Relaxed structures: P63/mmc Re(0001) on Fd-3m ZrMo2(111)

4 cells of Re(0001) on 1 of ZrMo2(111), with [1-210] along [10-1]; the film is strained by −2.5% and −2.5% in the plane and +1.4% along its normal. The learned potential PET-MAD placed the film on the substrate, for up to three pairs of terminations. DFT then relaxed up to 6 Å on each side of the interface, with the rest of the substrate held and the rest of the film rigid, and the same atoms of each slab alone.

The interface (Mo12Re24Zr6), relaxed in r2SCAN+rVV10:
42
Lattice="5.3648 0 0 -2.6824 4.6461 0 0 0 38.4" pbc="T T F"
Zr 2.689 1.557 6.872
Mo -2.678 4.645 7.346
Zr 0.008 3.098 7.811
Mo 1.349 0.776 9.411
Mo 4.027 0.776 9.415
Mo 2.687 3.094 9.413
Zr 0.002 3.099 11.044
Mo 2.683 1.549 11.571
Zr 0 0 12.124
Mo -1.334 2.314 13.77
Mo 1.364 2.311 13.766
Mo 0.012 4.646 13.77
Zr -2.66 4.635 15.389
Mo 0.052 3.069 15.91
Zr 2.712 1.534 16.556
Mo 0.017 1.498 18.097
Mo -1.325 3.865 18.099
Mo 1.396 3.887 18.098
Re 1.996 0.499 20.252
Re 3.251 2.673 20.253
Re 0.537 2.791 20.445
Re 4.717 0.377 20.499
Re -0.731 1.973 22.604
Re 1.96 1.97 22.588
Re -2.038 4.278 22.582
Re 0.612 4.298 22.605
Re 1.97 0.417 24.909
Re 4.654 0.415 24.861
Re 0.631 2.737 24.864
Re 3.309 2.737 24.909
Re -0.703 1.958 27.11
Re 1.98 1.958 27.11
Re -2.044 4.281 27.11
Re 0.639 4.281 27.11
Re 1.979 0.41 29.385
Re 4.662 0.41 29.385
Re 0.638 2.733 29.385
Re 3.321 2.733 29.385
Re -0.702 1.958 31.566
Re 1.98 1.958 31.566
Re -2.043 4.281 31.566
Re 0.639 4.281 31.566

The strained slab of P63/mmc Re(0001) alone (Re24), relaxed in r2SCAN+rVV10:
24
Lattice="5.3648 0 0 -2.6824 4.6461 0 0 0 25.6" pbc="T T F"
Re 2.036 0.38 7.243
Re 4.718 0.381 7.243
Re 0.695 2.704 7.243
Re 3.377 2.703 7.243
Re -0.645 1.928 9.382
Re 2.037 1.928 9.382
Re -1.986 4.251 9.382
Re 0.696 4.251 9.382
Re 2.035 0.381 11.716
Re 4.718 0.381 11.716
Re 0.694 2.704 11.716
Re 3.377 2.704 11.716
Re -0.636 1.923 13.926
Re 2.046 1.923 13.926
Re -1.977 4.246 13.926
Re 0.705 4.246 13.926
Re 2.046 0.374 16.2
Re 4.729 0.374 16.2
Re 0.705 2.697 16.2
Re 3.387 2.697 16.2
Re -0.636 1.923 18.381
Re 2.047 1.923 18.381
Re -1.977 4.246 18.381
Re 0.706 4.246 18.381

The interface (Mo12Re24Zr6), relaxed in r2SCAN+rVV10:
42
Lattice="5.3648 0 0 -2.6824 4.6461 0 0 0 38.4" pbc="T T F"
Mo 1.292 0.746 7
Mo 4.067 0.745 6.995
Mo 2.677 3.151 7.008
Zr -0.001 3.099 8.452
Mo 2.682 1.55 9.037
Zr 5.362 0.002 9.593
Mo -1.34 2.323 11.187
Mo 1.339 2.323 11.187
Mo -0.002 4.641 11.184
Zr 0 0 12.83
Mo 0.002 3.094 13.364
Zr 2.685 1.546 13.928
Mo 0.008 1.535 15.555
Mo -1.347 3.873 15.556
Mo 1.355 3.869 15.555
Zr 2.69 1.542 17.285
Mo 2.682 4.644 17.825
Zr 0.011 3.088 18.095
Re 1.369 0.77 20.007
Re 4.013 0.778 20.002
Re 2.698 3.071 20.007
Re 0.015 3.086 20.649
Re -2.677 4.64 22.312
Re 2.688 0.037 22.591
Re 1.392 2.291 22.593
Re 3.992 2.294 22.591
Re 1.331 0.76 24.806
Re 4.044 0.759 24.803
Re 0.003 3.093 24.797
Re 2.687 3.108 24.806
Re -1.332 2.315 27.042
Re 1.35 2.315 27.042
Re -2.673 4.638 27.042
Re 0.009 4.638 27.042
Re 1.35 0.766 29.317
Re 4.032 0.766 29.317
Re 0.008 3.089 29.317
Re 2.691 3.089 29.317
Re -1.332 2.315 31.497
Re 1.35 2.315 31.497
Re -2.673 4.638 31.497
Re 0.009 4.638 31.497
